Relaxed structures: Ta3CrSe8

One point defect at a time was put into Ta3CrSe8: Se vacancy (site 4 of 4); Se interstitial; He interstitial. The perfect cell has 36 atoms. Its lattice was held, and the atoms relaxed.

Ta3CrSe8 (P-6m2), spin-polarized, not the ground state, relaxed in rVV10:
{"group": "P-6m2", "cell": {"a": 3.49, "c": 25.343}, "sites": [["Cr", "1a", 0, 0, 0], ["Se", "2g", 0, 0, 0.4331], ["Se", "2h", "1/3", "2/3", 0.0605], ["Se", "2i", "2/3", "1/3", 0.1781], ["Se", "2i", "2/3", "1/3", 0.3117], ["Ta", "1d", "1/3", "2/3", 0.5], ["Ta", "2g", 0, 0, 0.2447]]}

A neutral Se vacancy (site 4 of 4) in Ta3CrSe8 (P-6m2), 36-atom cell, spin-polarized, not the ground state, relaxed in rVV10:
{"group": "P31m", "cell": {"a": 6.045, "c": 25.343}, "sites": [["Cr", "3c", 0, 0.3377, 0.9957], ["Se", "1a", 0, 0, 0.243], ["Se", "1a", 0, 0, 0.6862], ["Se", "1a", 0, 0, 0.8198], ["Se", "2b", "1/3", "2/3", 0.1688], ["Se", "2b", "1/3", "2/3", 0.3178], ["Se", "2b", "1/3", "2/3", 0.6863], ["Se", "2b", "1/3", "2/3", 0.8199], ["Se", "3c", 0, 0.3316, 0.4333], ["Se", "3c", 0, 0.3334, 0.567], ["Se", "3c", 0, 0.6696, 0.9354], ["Se", "3c", 0, 0.6728, 0.0565], ["Ta", "3c", 0, 0.3334, 0.7533], ["Ta", "3c", 0, 0.4252, 0.2432], ["Ta", "3c", 0, 0.6667, 0.5003]]}

A neutral Se interstitial in Ta3CrSe8 (P-6m2), 36-atom cell, spin-polarized, not the ground state, relaxed in rVV10:
37
Lattice="0 6.0453 0 -5.2354 -3.0227 0 0 0 25.3431" pbc="T T T"
Se -1.791 -0.981 1.382
Se -3.53 2.043 1.369
Se -0.044 2.036 1.369
Se -0.059 4.064 4.035
Se -3.573 -1.965 4.056
Se -1.83 1.054 4.056
Ta -3.552 0.036 5.748
Ta -0.094 0.005 5.715
Ta -1.797 3.102 5.715
Se -3.564 -2.051 7.389
Se -1.751 1.09 7.389
Se -0.092 4.083 7.439
Se -3.118 -0.215 9.442
Se -5.175 2.982 11.479
Se -1.68 2.99 11.479
Se -3.392 -0.057 11.75
Ta -0.025 1.936 13.232
Ta -3.434 2.076 13.232
Ta -1.584 4.945 13.258
Se -3.436 -0.032 14.832
Se -5.167 2.997 14.935
Se -1.689 2.976 14.935
Se -3.488 -2.01 17.678
Se -5.228 1.003 17.679
Se -1.748 1.003 17.678
Ta -3.49 0 19.367
Ta -0.001 0 19.361
Ta -1.746 3.024 19.361
Se -3.493 -2.016 21.03
Se -1.746 1.011 21.03
Se -0.003 4.032 21.031
Se -1.783 -0.985 23.691
Se -3.526 2.037 23.702
Se -0.037 2.035 23.702
Cr -3.524 0.02 25.207
Cr -0.048 0.016 25.207
Cr -1.783 3.057 25.207

A neutral He interstitial in Ta3CrSe8 (P-6m2), 36-atom cell, spin-polarized, not the ground state, relaxed in rVV10:
{"group": "P31m", "cell": {"a": 6.045, "c": 25.343}, "sites": [["Cr", "3c", 0, 0.6674, 0.9977], ["He", "1a", 0, 0, 0.3698], ["Se", "1a", 0, 0, 0.0581], ["Se", "1a", 0, 0, 0.9374], ["Se", "2b", "1/3", "2/3", 0.0579], ["Se", "2b", "1/3", "2/3", 0.9376], ["Se", "3c", 0, 0.3334, 0.6909], ["Se", "3c", 0, 0.3334, 0.8242], ["Se", "3c", 0, 0.3365, 0.1715], ["Se", "3c", 0, 0.3411, 0.3048], ["Se", "3c", 0, 0.6631, 0.44], ["Se", "3c", 0, 0.6677, 0.5735], ["Ta", "1a", 0, 0, 0.5063], ["Ta", "2b", "1/3", "2/3", 0.5071], ["Ta", "3c", 0, 0.6668, 0.7577], ["Ta", "3c", 0, 0.6741, 0.2381]]}
